Relaxed structures from a DFT study of the bcc W(110) / 7 C atoms per nm² / fcc Cu(111) junction

They can include metastable forms and reference structures, such as a clean host or a free molecule. Learned potentials proposed many of the starting structures, and made any amorphous part.

The stack (C7Cu90W70), relaxed in r2SCAN under constraints:
167
Lattice="8.8609 0 0 -2.2152 11.2346 0 0 0 33" pbc="T T F"
W 2.215 0 6.5
W 6.646 0 6.5
W 0 1.605 6.5
W 4.43 1.605 6.5
W 2.215 3.21 6.5
W 6.646 3.21 6.5
W 0 4.815 6.5
W 4.43 4.815 6.5
W 2.215 6.42 6.5
W 6.646 6.42 6.5
W 0 8.025 6.5
W 4.43 8.025 6.5
W 2.215 9.63 6.5
W 6.646 9.63 6.5
W 0 0 8.741
W 4.43 0 8.741
W 2.215 1.605 8.741
W 6.646 1.605 8.741
W 0 3.21 8.741
W 4.43 3.21 8.741
W 2.215 4.815 8.741
W 6.646 4.815 8.741
W 0 6.42 8.741
W 4.43 6.42 8.741
W 2.215 8.025 8.741
W 6.646 8.025 8.741
W 0 9.63 8.741
W 4.43 9.63 8.741
W 6.654 0 10.98
W 0.005 1.603 10.974
W 4.448 1.604 10.989
W 2.22 3.204 10.986
W 6.652 3.213 11.006
W -0.006 4.814 11.014
W 4.434 4.801 10.991
W 2.181 6.42 10.958
W 6.643 6.412 10.998
W -0.008 8.018 10.998
W 4.424 8.044 10.958
W 2.217 9.637 10.964
W 6.644 9.623 10.985
W 0.01 11.233 10.958
W 4.272 6.484 13.063
W 0.022 0.006 13.176
W 2.268 1.574 13.206
W 0.012 3.16 13.219
W 4.464 3.182 13.235
W 2.169 8.066 13.217
W -0.001 9.664 13.209
W 2.247 11.204 13.203
W 6.662 1.598 13.269
W 2.209 4.79 13.257
W 6.661 4.816 13.344
W 0.013 6.421 13.267
W 6.644 8.001 13.253
W 4.456 9.634 13.261
C 5.705 6.451 14.458
W 0.083 1.565 15.445
W 4.591 1.275 15.528
W 2.541 2.839 15.498
W 0.253 4.513 15.535
C 2.311 4.788 15.466
W 4.379 5.038 15.451
W 2.057 6.746 15.532
W -0.152 8.29 15.487
W 2.293 9.613 15.509
W 6.68 9.879 15.464
W 0.066 11.202 15.525
W 4.52 11.198 15.504
W 6.519 3.19 15.581
W 4.773 7.977 15.605
W 7.053 6.14 15.884
C 4.491 3.2 16.366
C 0.216 6.42 16.492
C 6.745 8.104 16.535
C -0.559 3.001 16.709
C 3.021 8.102 16.696
Cu 1.039 0.443 17.834
Cu 5.484 0.388 17.91
Cu 3.21 1.629 17.887
Cu 7.625 1.622 17.914
Cu 1.07 2.946 17.896
Cu 1.264 7.983 17.911
Cu -1.026 9.251 17.926
Cu 1.122 10.436 17.878
Cu 5.562 10.444 17.935
Cu 3.339 4.147 17.972
Cu 7.7 4.288 18.02
Cu 5.571 5.399 17.982
Cu 3.486 6.634 17.956
Cu 5.472 2.858 18.076
Cu 1.174 5.471 18.073
Cu 3.466 9.257 18.13
Cu -0.96 6.781 18.245
Cu 5.666 7.919 18.186
Cu 2.524 0.412 19.991
Cu 6.951 0.42 20.014
Cu 0.311 1.667 20.008
Cu 2.534 2.91 19.999
Cu 0.375 9.149 20.008
Cu -1.866 10.427 20.028
Cu 4.726 1.653 20.056
Cu 6.98 2.918 20.065
Cu 0.357 4.173 20.072
Cu 4.782 4.166 20.093
Cu 2.613 5.411 20.06
Cu 7.001 5.43 20.11
Cu 4.803 6.664 20.122
Cu 2.611 7.913 20.086
Cu 4.814 9.182 20.149
Cu 2.534 10.419 20.082
Cu 0.44 6.686 20.174
Cu 7.046 7.962 20.194
Cu 3.993 0.422 22.126
Cu 8.434 0.426 22.108
Cu 1.789 1.665 22.098
Cu 6.219 1.668 22.125
Cu -0.414 2.915 22.125
Cu 3.999 2.913 22.128
Cu 1.811 4.16 22.127
Cu 1.8 9.155 22.135
Cu -0.411 10.403 22.106
Cu 4.006 10.424 22.146
Cu 6.234 4.163 22.15
Cu -0.401 5.41 22.154
Cu 4.029 5.404 22.154
Cu 1.843 6.655 22.166
Cu 6.244 6.666 22.166
Cu -0.386 7.916 22.18
Cu 4.027 7.917 22.168
Cu 6.24 9.187 22.177
Cu 1.037 0.427 24.2
Cu 5.468 0.427 24.2
Cu 3.252 1.675 24.2
Cu 7.683 1.675 24.2
Cu 1.037 2.923 24.2
Cu 5.468 2.923 24.2
Cu 3.252 4.172 24.2
Cu 7.683 4.172 24.2
Cu 1.037 5.42 24.2
Cu 5.468 5.42 24.2
Cu -1.178 6.668 24.2
Cu 3.252 6.668 24.2
Cu 1.037 7.917 24.2
Cu 5.468 7.917 24.2
Cu -1.178 9.165 24.2
Cu 3.252 9.165 24.2
Cu 1.037 10.413 24.2
Cu 5.468 10.413 24.2
Cu 2.486 0.427 26.265
Cu 6.916 0.427 26.265
Cu 0.27 1.675 26.265
Cu 4.701 1.675 26.265
Cu 2.486 2.923 26.265
Cu 6.916 2.923 26.265
Cu 0.27 4.172 26.265
Cu 4.701 4.172 26.265
Cu 2.486 5.42 26.265
Cu 6.916 5.42 26.265
Cu 0.27 6.668 26.265
Cu 4.701 6.668 26.265
Cu 2.486 7.917 26.265
Cu 6.916 7.917 26.265
Cu 0.27 9.165 26.265
Cu 4.701 9.165 26.265
Cu -1.945 10.413 26.265
Cu 2.486 10.413 26.265

The stack (C7Cu90W69), relaxed in r2SCAN under constraints:
166
Lattice="8.8609 0 0 -2.2152 11.2346 0 0 0 33" pbc="T T F"
W 2.215 0 6.5
W 6.646 0 6.5
W 0 1.605 6.5
W 4.43 1.605 6.5
W 2.215 3.21 6.5
W 6.646 3.21 6.5
W 0 4.815 6.5
W 4.43 4.815 6.5
W 2.215 6.42 6.5
W 6.646 6.42 6.5
W 0 8.025 6.5
W 4.43 8.025 6.5
W 2.215 9.63 6.5
W 6.646 9.63 6.5
W 0 0 8.741
W 4.43 0 8.741
W 2.215 1.605 8.741
W 6.646 1.605 8.741
W 0 3.21 8.741
W 4.43 3.21 8.741
W 2.215 4.815 8.741
W 6.646 4.815 8.741
W 0 6.42 8.741
W 4.43 6.42 8.741
W 2.215 8.025 8.741
W 6.646 8.025 8.741
W 0 9.63 8.741
W 4.43 9.63 8.741
W -0.032 1.604 10.975
W 4.426 1.6 11
W 2.219 3.219 10.954
W 6.639 3.201 11.002
W 0.01 4.818 10.972
W 4.44 4.802 10.977
W 2.223 6.429 10.978
W 6.662 6.424 10.956
W 0.003 8.034 10.989
W 4.432 8.037 10.984
W 2.213 9.629 11.022
W 6.639 9.632 10.985
W -0.001 11.219 10.968
W 4.415 11.232 11.017
W 2.047 1.617 13.062
W 4.552 6.421 13.145
W -0.001 3.267 13.249
W 2.296 4.837 13.169
W 6.644 4.822 13.164
W -0.012 6.406 13.211
W 6.674 8.047 13.224
W 0.004 9.658 13.244
W 6.601 11.214 13.249
W 4.436 0.054 13.318
W 6.664 1.608 13.269
W 4.451 3.17 13.316
W 2.209 7.978 13.28
W 4.41 9.573 13.274
C 3.4 1.583 14.532
C 3.049 6.322 14.587
C -0.554 4.949 14.813
W 2.218 3.143 15.439
W 6.754 6.432 15.415
W 2.212 0.049 15.479
W -0.062 1.556 15.472
W 6.835 3.53 15.543
C 0.188 3.816 15.519
W 4.383 4.835 15.467
W 0.073 8.206 15.479
W 6.645 9.542 15.516
W 4.48 11.006 15.506
W 1.343 5.81 15.607
W 4.084 7.864 15.599
W 2.187 9.775 15.573
W 4.87 1.738 15.853
C 1.936 7.827 16.415
C 6.929 1.634 16.508
C 5.955 7.906 16.592
Cu 3.422 0.367 17.805
Cu 1.274 1.606 17.759
Cu 3.388 2.86 17.806
Cu 1.021 4.116 17.768
Cu 5.517 4.067 17.834
Cu 3.153 5.31 17.796
Cu 7.645 5.335 17.825
Cu 5.302 6.504 17.817
Cu -1.287 7.849 17.824
Cu -1.087 10.36 17.807
Cu 7.886 0.355 17.878
Cu 0.99 9.138 17.904
Cu 5.365 9.176 17.926
Cu 3.302 10.388 17.928
Cu 7.798 2.828 17.986
Cu 0.912 6.656 18.003
Cu 3.145 7.856 18.047
Cu 5.644 1.587 18.208
Cu 1.852 0.345 19.919
Cu 1.836 2.871 19.896
Cu -0.383 4.125 19.948
Cu 4.042 4.11 19.936
Cu 1.797 5.355 19.95
Cu 6.217 5.353 19.944
Cu 4.038 1.614 19.995
Cu 8.527 1.598 19.982
Cu -0.472 6.604 19.986
Cu 3.996 6.578 19.973
Cu 6.198 7.831 19.962
Cu -0.428 9.074 19.951
Cu 4.01 9.083 20.027
Cu 1.823 10.345 19.982
Cu 6.273 10.327 19.961
Cu 6.324 0.308 20.083
Cu 6.297 2.894 20.084
Cu 1.758 7.855 20.052
Cu 3.269 0.363 22.044
Cu 1.081 1.609 22.03
Cu 3.264 2.863 22.029
Cu 1.051 4.099 22.029
Cu 3.251 5.346 22.037
Cu 7.68 5.341 22.038
Cu 5.467 6.598 22.041
Cu -1.183 7.851 22.048
Cu 5.481 9.101 22.049
Cu -1.157 10.348 22.029
Cu 7.734 0.361 22.077
Cu 5.488 1.604 22.072
Cu 7.728 2.853 22.069
Cu 5.468 4.113 22.058
Cu 1.025 6.586 22.057
Cu 3.253 7.839 22.067
Cu 1.031 9.103 22.062
Cu 3.257 10.338 22.077
Cu 0.284 0.365 24.108
Cu 4.715 0.365 24.108
Cu 2.5 1.613 24.108
Cu 6.93 1.613 24.108
Cu 0.284 2.861 24.108
Cu 4.715 2.861 24.108
Cu 2.5 4.11 24.108
Cu 6.93 4.11 24.108
Cu 0.284 5.358 24.108
Cu 4.715 5.358 24.108
Cu 2.5 6.606 24.108
Cu 6.93 6.606 24.108
Cu 0.284 7.854 24.108
Cu 4.715 7.854 24.108
Cu 2.5 9.103 24.108
Cu 6.93 9.103 24.108
Cu 0.284 10.351 24.108
Cu 4.715 10.351 24.108
Cu 1.733 0.365 26.173
Cu 6.163 0.365 26.173
Cu 3.948 1.613 26.173
Cu 8.378 1.613 26.173
Cu 1.733 2.861 26.173
Cu 6.163 2.861 26.173
Cu -0.482 4.11 26.173
Cu 3.948 4.11 26.173
Cu 1.733 5.358 26.173
Cu 6.163 5.358 26.173
Cu -0.482 6.606 26.173
Cu 3.948 6.606 26.173
Cu 1.733 7.854 26.173
Cu 6.163 7.854 26.173
Cu -0.482 9.103 26.173
Cu 3.948 9.103 26.173
Cu 1.733 10.351 26.173
Cu 6.163 10.351 26.173

The stack (C7Cu88W69), relaxed in r2SCAN under constraints:
164
Lattice="8.8609 0 0 -2.2152 11.2346 0 0 0 33" pbc="T T F"
W 2.215 0 6.5
W 6.646 0 6.5
W 0 1.605 6.5
W 4.43 1.605 6.5
W 2.215 3.21 6.5
W 6.646 3.21 6.5
W 0 4.815 6.5
W 4.43 4.815 6.5
W 2.215 6.42 6.5
W 6.646 6.42 6.5
W 0 8.025 6.5
W 4.43 8.025 6.5
W 2.215 9.63 6.5
W 6.646 9.63 6.5
W 0 0 8.741
W 4.43 0 8.741
W 2.215 1.605 8.741
W 6.646 1.605 8.741
W 0 3.21 8.741
W 4.43 3.21 8.741
W 2.215 4.815 8.741
W 6.646 4.815 8.741
W 0 6.42 8.741
W 4.43 6.42 8.741
W 2.215 8.025 8.741
W 6.646 8.025 8.741
W 0 9.63 8.741
W 4.43 9.63 8.741
W 4.43 1.617 10.938
W 4.434 11.225 10.946
W 0.003 1.611 10.97
W 2.21 3.213 10.984
W 6.646 3.225 10.981
W -0.004 4.819 11.002
W 4.431 4.832 11.007
W 2.214 6.429 11.024
W 6.641 6.418 11.021
W -0.006 8.015 11.002
W 4.437 8.006 10.993
W 2.213 9.618 10.967
W 6.659 9.622 10.961
W -0.002 11.23 10.974
W 6.649 1.607 13.148
W 4.524 9.595 13.134
W 2.253 11.227 13.128
W 2.229 1.567 13.211
W -0.008 3.194 13.229
W 4.426 3.179 13.191
W 2.22 4.786 13.229
W -0.051 9.641 13.232
W 6.613 11.213 13.179
W 6.637 4.825 13.292
W 0.003 6.413 13.265
W 4.416 6.476 13.329
W 6.674 8.011 13.294
W 2.197 8.09 13.269
C 2.926 9.818 14.505
C -0.673 11.166 14.831
W 6.557 0.035 15.367
W 0.133 1.537 15.404
W -0.066 4.746 15.45
C 2.295 1.043 15.472
W 4.34 1.619 15.454
W 6.729 2.834 15.471
W 2.183 3.25 15.465
W 4.554 4.527 15.455
W 2.239 6.263 15.476
W 0.023 7.839 15.54
W 6.814 9.736 15.636
W 1.216 10.274 15.596
C 6.653 4.838 15.657
C 4.325 6.523 15.705
W 6.388 6.802 15.686
W 3.906 8.496 15.724
C 1.917 8.217 16.365
C 5.082 9.906 16.78
Cu -0.539 3.094 17.631
Cu 8.128 0.425 17.671
Cu 5.981 1.765 17.715
Cu 1.601 1.873 17.718
Cu 3.837 3.177 17.681
Cu 6.09 4.383 17.706
Cu 1.63 4.52 17.663
Cu -0.685 5.794 17.744
Cu 3.914 5.871 17.74
Cu -0.699 10.629 17.812
Cu 3.768 0.578 17.863
Cu 1.473 6.936 17.898
Cu -1.016 8.207 17.863
Cu 5.425 8.318 17.92
Cu 3.603 10.44 17.911
Cu 1.386 9.317 17.997
Cu 0.095 4.411 19.737
Cu 6.711 0.637 19.849
Cu 0.071 1.85 19.755
Cu 4.519 1.918 19.826
Cu 2.308 3.147 19.763
Cu 6.759 3.144 19.756
Cu 4.548 4.427 19.766
Cu 2.344 5.645 19.815
Cu 6.724 5.672 19.779
Cu 6.697 10.595 19.844
Cu 2.276 0.648 19.864
Cu 0.068 6.917 19.889
Cu 4.539 6.925 19.855
Cu 2.328 8.127 19.916
Cu 0.022 9.383 19.948
Cu 2.261 10.627 19.945
Cu 6.7 8.126 19.992
Cu 4.493 9.387 19.955
Cu 0.846 3.145 21.847
Cu 0.832 0.659 21.906
Cu 5.274 0.671 21.927
Cu 3.06 1.909 21.896
Cu 7.497 1.916 21.882
Cu 5.289 3.156 21.876
Cu 3.074 4.381 21.876
Cu 7.5 4.395 21.862
Cu 0.859 5.626 21.895
Cu 5.286 5.635 21.9
Cu 3.067 6.87 21.927
Cu 7.5 6.865 21.944
Cu 5.275 10.656 21.938
Cu 0.849 8.136 21.95
Cu 5.257 8.134 21.968
Cu -1.383 9.397 21.966
Cu 3.048 9.392 21.965
Cu 0.828 10.653 21.954
Cu 3.827 0.644 23.975
Cu 8.258 0.644 23.975
Cu 1.612 1.893 23.975
Cu 6.042 1.893 23.975
Cu -0.603 3.141 23.975
Cu 3.827 3.141 23.975
Cu 1.612 4.389 23.975
Cu 6.042 4.389 23.975
Cu -0.603 5.638 23.975
Cu 3.827 5.638 23.975
Cu 1.612 6.886 23.975
Cu 6.042 6.886 23.975
Cu -0.603 8.134 23.975
Cu 3.827 8.134 23.975
Cu 1.612 9.382 23.975
Cu 6.042 9.382 23.975
Cu -0.603 10.631 23.975
Cu 3.827 10.631 23.975
Cu 2.379 0.644 26.04
Cu 6.809 0.644 26.04
Cu 0.164 1.893 26.04
Cu 4.594 1.893 26.04
Cu 2.379 3.141 26.04
Cu 6.809 3.141 26.04
Cu 0.164 4.389 26.04
Cu 4.594 4.389 26.04
Cu 2.379 5.638 26.04
Cu 6.809 5.638 26.04
Cu 0.164 6.886 26.04
Cu 4.594 6.886 26.04
Cu 2.379 8.134 26.04
Cu 6.809 8.134 26.04
Cu 0.164 9.382 26.04
Cu 4.594 9.382 26.04
Cu -2.052 10.631 26.04
Cu 2.379 10.631 26.04

The stack (C7Cu89W69), relaxed in r2SCAN under constraints:
165
Lattice="8.8609 0 0 -2.2152 11.2346 0 0 0 33" pbc="T T F"
W 2.215 0 6.5
W 6.646 0 6.5
W 0 1.605 6.5
W 4.43 1.605 6.5
W 2.215 3.21 6.5
W 6.646 3.21 6.5
W 0 4.815 6.5
W 4.43 4.815 6.5
W 2.215 6.42 6.5
W 6.646 6.42 6.5
W 0 8.025 6.5
W 4.43 8.025 6.5
W 2.215 9.63 6.5
W 6.646 9.63 6.5
W 0 0 8.741
W 4.43 0 8.741
W 2.215 1.605 8.741
W 6.646 1.605 8.741
W 0 3.21 8.741
W 4.43 3.21 8.741
W 2.215 4.815 8.741
W 6.646 4.815 8.741
W 0 6.42 8.741
W 4.43 6.42 8.741
W 2.215 8.025 8.741
W 6.646 8.025 8.741
W 0 9.63 8.741
W 4.43 9.63 8.741
W 6.626 0.009 10.935
W 6.647 9.623 10.946
W 2.225 0.004 10.98
W -0.002 1.628 10.96
W 4.431 1.602 11.008
W 2.218 3.202 11.008
W 6.639 3.23 11
W 0.001 4.803 10.991
W 4.425 4.827 11.024
W 2.22 6.423 11.009
W 6.643 6.401 10.983
W 0.004 8.021 10.955
W 4.427 8.016 10.977
W 2.213 9.63 10.998
W 8.772 0.029 13.074
W 6.726 7.98 13.137
W 2.221 1.545 13.245
W 6.648 1.621 13.195
W 0.012 6.387 13.197
W 2.168 8.024 13.23
W -0.013 9.628 13.205
W 4.461 9.617 13.159
W 0.011 3.203 13.265
W 4.419 3.186 13.261
W 2.224 4.811 13.252
W 6.621 4.848 13.311
W 4.439 6.479 13.295
W 2.274 11.178 13.291
C 5.212 8.242 14.565
C -0.862 11.158 14.565
W -0.188 7.799 15.444
W 6.68 9.658 15.401
W 6.834 0.202 15.477
W 0.303 1.539 15.5
W 4.357 1.662 15.518
W 6.702 2.945 15.499
W 2.184 3.337 15.497
W 4.442 4.746 15.488
W -0.13 4.787 15.462
W 2.163 6.386 15.482
C 6.571 4.993 15.686
W 3.527 8.881 15.652
W 0.738 10.439 15.706
C 2.724 10.87 15.754
W 6.016 6.95 15.967
C 1.544 8.406 16.238
C 2.454 1.38 16.367
C 4.016 6.728 16.364
Cu 8.081 3.255 17.746
Cu 1.341 4.562 17.73
Cu 5.49 9.496 17.722
Cu 7.94 0.767 17.805
Cu 5.802 1.939 17.804
Cu 3.655 3.217 17.766
Cu 5.854 4.465 17.773
Cu -0.968 5.86 17.754
Cu -1.255 8.288 17.802
Cu -1.031 10.73 17.777
Cu 3.359 10.671 17.841
Cu 1.337 2.052 17.92
Cu 3.547 5.639 17.938
Cu 1.15 6.993 17.878
Cu 3.453 0.711 18.001
Cu 1.194 9.382 18.037
Cu 3.5 8.047 18.081
Cu -0.177 4.522 19.827
Cu 6.448 5.754 19.847
Cu 6.437 0.717 19.898
Cu -0.189 1.994 19.903
Cu 4.267 1.979 19.926
Cu 6.496 3.238 19.86
Cu 2.069 3.273 19.887
Cu 4.295 4.449 19.919
Cu 2.023 5.745 19.909
Cu -0.257 7.029 19.902
Cu 6.351 8.233 19.894
Cu -0.281 9.485 19.943
Cu 4.189 9.473 19.946
Cu 6.403 10.712 19.876
Cu 1.971 0.734 19.965
Cu 4.239 6.924 20.043
Cu 1.989 8.193 20.025
Cu 1.984 10.71 19.985
Cu 7.215 4.486 21.949
Cu 0.536 0.737 21.992
Cu 4.988 0.738 21.999
Cu 2.772 1.996 21.98
Cu 7.202 1.992 21.962
Cu 0.562 3.249 21.951
Cu 5.005 3.225 21.982
Cu 2.782 4.486 21.981
Cu 0.55 5.739 21.96
Cu 5.012 5.708 22.005
Cu 2.759 6.968 22.038
Cu 7.185 6.982 21.965
Cu 0.529 8.234 22.009
Cu 4.977 8.231 22.008
Cu -1.685 9.481 21.987
Cu 2.76 9.478 22.023
Cu 0.536 10.727 22.011
Cu 4.978 10.73 21.985
Cu 3.53 0.733 24.047
Cu 7.96 0.733 24.047
Cu 1.314 1.981 24.047
Cu 5.745 1.981 24.047
Cu 3.53 3.23 24.047
Cu 7.96 3.23 24.047
Cu 1.314 4.478 24.047
Cu 5.745 4.478 24.047
Cu -0.901 5.726 24.047
Cu 3.53 5.726 24.047
Cu 1.314 6.974 24.047
Cu 5.745 6.974 24.047
Cu -0.901 8.223 24.047
Cu 3.53 8.223 24.047
Cu 1.314 9.471 24.047
Cu 5.745 9.471 24.047
Cu -0.901 10.719 24.047
Cu 3.53 10.719 24.047
Cu 2.081 0.733 26.112
Cu 6.512 0.733 26.112
Cu -0.134 1.981 26.112
Cu 4.296 1.981 26.112
Cu 2.081 3.23 26.112
Cu 6.512 3.23 26.112
Cu -0.134 4.478 26.112
Cu 4.296 4.478 26.112
Cu 2.081 5.726 26.112
Cu 6.512 5.726 26.112
Cu -0.134 6.974 26.112
Cu 4.296 6.974 26.112
Cu 2.081 8.223 26.112
Cu 6.512 8.223 26.112
Cu -0.134 9.471 26.112
Cu 4.296 9.471 26.112
Cu 2.081 10.719 26.112
Cu 6.512 10.719 26.112

The stack (C7Cu89W69), relaxed in r2SCAN under constraints:
165
Lattice="8.8609 0 0 -2.2152 11.2346 0 0 0 33" pbc="T T F"
W 2.215 0 6.5
W 6.646 0 6.5
W 0 1.605 6.5
W 4.43 1.605 6.5
W 2.215 3.21 6.5
W 6.646 3.21 6.5
W 0 4.815 6.5
W 4.43 4.815 6.5
W 2.215 6.42 6.5
W 6.646 6.42 6.5
W 0 8.025 6.5
W 4.43 8.025 6.5
W 2.215 9.63 6.5
W 6.646 9.63 6.5
W 0 0 8.741
W 4.43 0 8.741
W 2.215 1.605 8.741
W 6.646 1.605 8.741
W 0 3.21 8.741
W 4.43 3.21 8.741
W 2.215 4.815 8.741
W 6.646 4.815 8.741
W 0 6.42 8.741
W 4.43 6.42 8.741
W 2.215 8.025 8.741
W 6.646 8.025 8.741
W 0 9.63 8.741
W 4.43 9.63 8.741
W 6.649 0.006 11.023
W -0.028 1.607 11.005
W 4.438 1.596 11.006
W 2.217 3.209 10.973
W 6.639 3.192 11.001
W 0.003 4.808 10.958
W 4.426 4.799 10.967
W 2.224 6.414 10.969
W 6.644 6.425 10.969
W 0.003 8.042 10.953
W 4.443 8.023 10.978
W 2.227 9.626 11.01
W 6.646 9.633 10.988
W 0.003 11.223 10.976
W 2.098 1.591 13.12
W 6.556 4.798 13.141
W -0.027 6.434 13.123
W 0.013 3.285 13.246
W 2.283 4.819 13.216
W 4.474 6.414 13.172
W 2.226 7.961 13.213
W 6.662 8.043 13.234
W 0.038 9.613 13.234
W 4.446 0.012 13.275
W 4.415 3.158 13.289
W 4.436 9.604 13.258
W 6.643 11.181 13.25
W 6.687 1.633 13.373
C -0.688 5.013 14.472
C 3.552 1.534 14.563
C 2.977 6.291 14.88
W 6.755 6.433 15.417
W 0.057 1.452 15.468
W 2.278 3.028 15.489
W 4.402 4.833 15.502
W 4.414 7.895 15.466
W 0.063 8.025 15.451
W 2.226 9.456 15.481
W 6.721 9.571 15.503
W 0.19 11.195 15.483
W 0.989 5.41 15.581
C 2.162 7.315 15.558
W 4.396 10.935 15.567
C 6.871 1.703 15.677
W 7.24 3.685 15.71
W 4.89 2 15.996
C 4.566 0.031 16.432
C 0.384 3.375 16.39
Cu 5.395 6.778 17.712
Cu -1.319 8.084 17.697
Cu 5.363 9.335 17.736
Cu -1.232 10.663 17.741
Cu 1.225 1.879 17.831
Cu 5.653 4.243 17.764
Cu 3.267 5.623 17.82
Cu 7.754 5.593 17.764
Cu 1.014 6.899 17.828
Cu 3.167 8.132 17.83
Cu 0.86 9.401 17.777
Cu 7.721 0.619 17.865
Cu 3.344 0.707 17.913
Cu 3.463 3.179 17.852
Cu 1.192 4.372 17.983
Cu 3.257 10.593 18.009
Cu 7.888 3.071 18.082
Cu 6.284 5.617 19.848
Cu 6.224 8.095 19.842
Cu 1.854 0.594 19.904
Cu 6.285 0.627 19.942
Cu 4.104 1.893 19.932
Cu 6.3 3.109 19.926
Cu 4.103 4.4 19.911
Cu 1.848 5.661 19.932
Cu -0.413 6.881 19.874
Cu 4.033 6.888 19.873
Cu 1.785 8.15 19.893
Cu -0.451 9.352 19.871
Cu 4.035 9.351 19.947
Cu 6.235 10.569 19.881
Cu -0.315 1.812 19.987
Cu 1.897 3.105 19.962
Cu -0.34 4.398 19.996
Cu 1.8 10.607 19.962
Cu 3.29 0.641 21.994
Cu 7.725 0.614 22.005
Cu 1.099 1.875 22.013
Cu 5.519 1.877 21.993
Cu 3.317 3.139 21.997
Cu 7.735 3.118 22.003
Cu 1.096 4.379 22.007
Cu 5.524 4.379 21.976
Cu 3.295 5.631 21.981
Cu 7.715 5.635 21.987
Cu 1.055 6.878 21.979
Cu 5.496 6.866 21.952
Cu -1.162 8.121 21.966
Cu 3.268 8.113 21.983
Cu 1.043 9.366 21.986
Cu 5.499 9.353 21.983
Cu -1.155 10.619 21.966
Cu 3.277 10.611 21.998
Cu 0.312 0.641 24.044
Cu 4.742 0.641 24.044
Cu 2.527 1.889 24.044
Cu 6.958 1.889 24.044
Cu 0.312 3.137 24.044
Cu 4.742 3.137 24.044
Cu 2.527 4.385 24.044
Cu 6.958 4.385 24.044
Cu 0.312 5.634 24.044
Cu 4.742 5.634 24.044
Cu 2.527 6.882 24.044
Cu 6.958 6.882 24.044
Cu 0.312 8.13 24.044
Cu 4.742 8.13 24.044
Cu 2.527 9.379 24.044
Cu 6.958 9.379 24.044
Cu 0.312 10.627 24.044
Cu 4.742 10.627 24.044
Cu 1.76 0.641 26.109
Cu 6.191 0.641 26.109
Cu 3.976 1.889 26.109
Cu 8.406 1.889 26.109
Cu 1.76 3.137 26.109
Cu 6.191 3.137 26.109
Cu -0.455 4.385 26.109
Cu 3.976 4.385 26.109
Cu 1.76 5.634 26.109
Cu 6.191 5.634 26.109
Cu -0.455 6.882 26.109
Cu 3.976 6.882 26.109
Cu 1.76 8.13 26.109
Cu 6.191 8.13 26.109
Cu -0.455 9.379 26.109
Cu 3.976 9.379 26.109
Cu 1.76 10.627 26.109
Cu 6.191 10.627 26.109
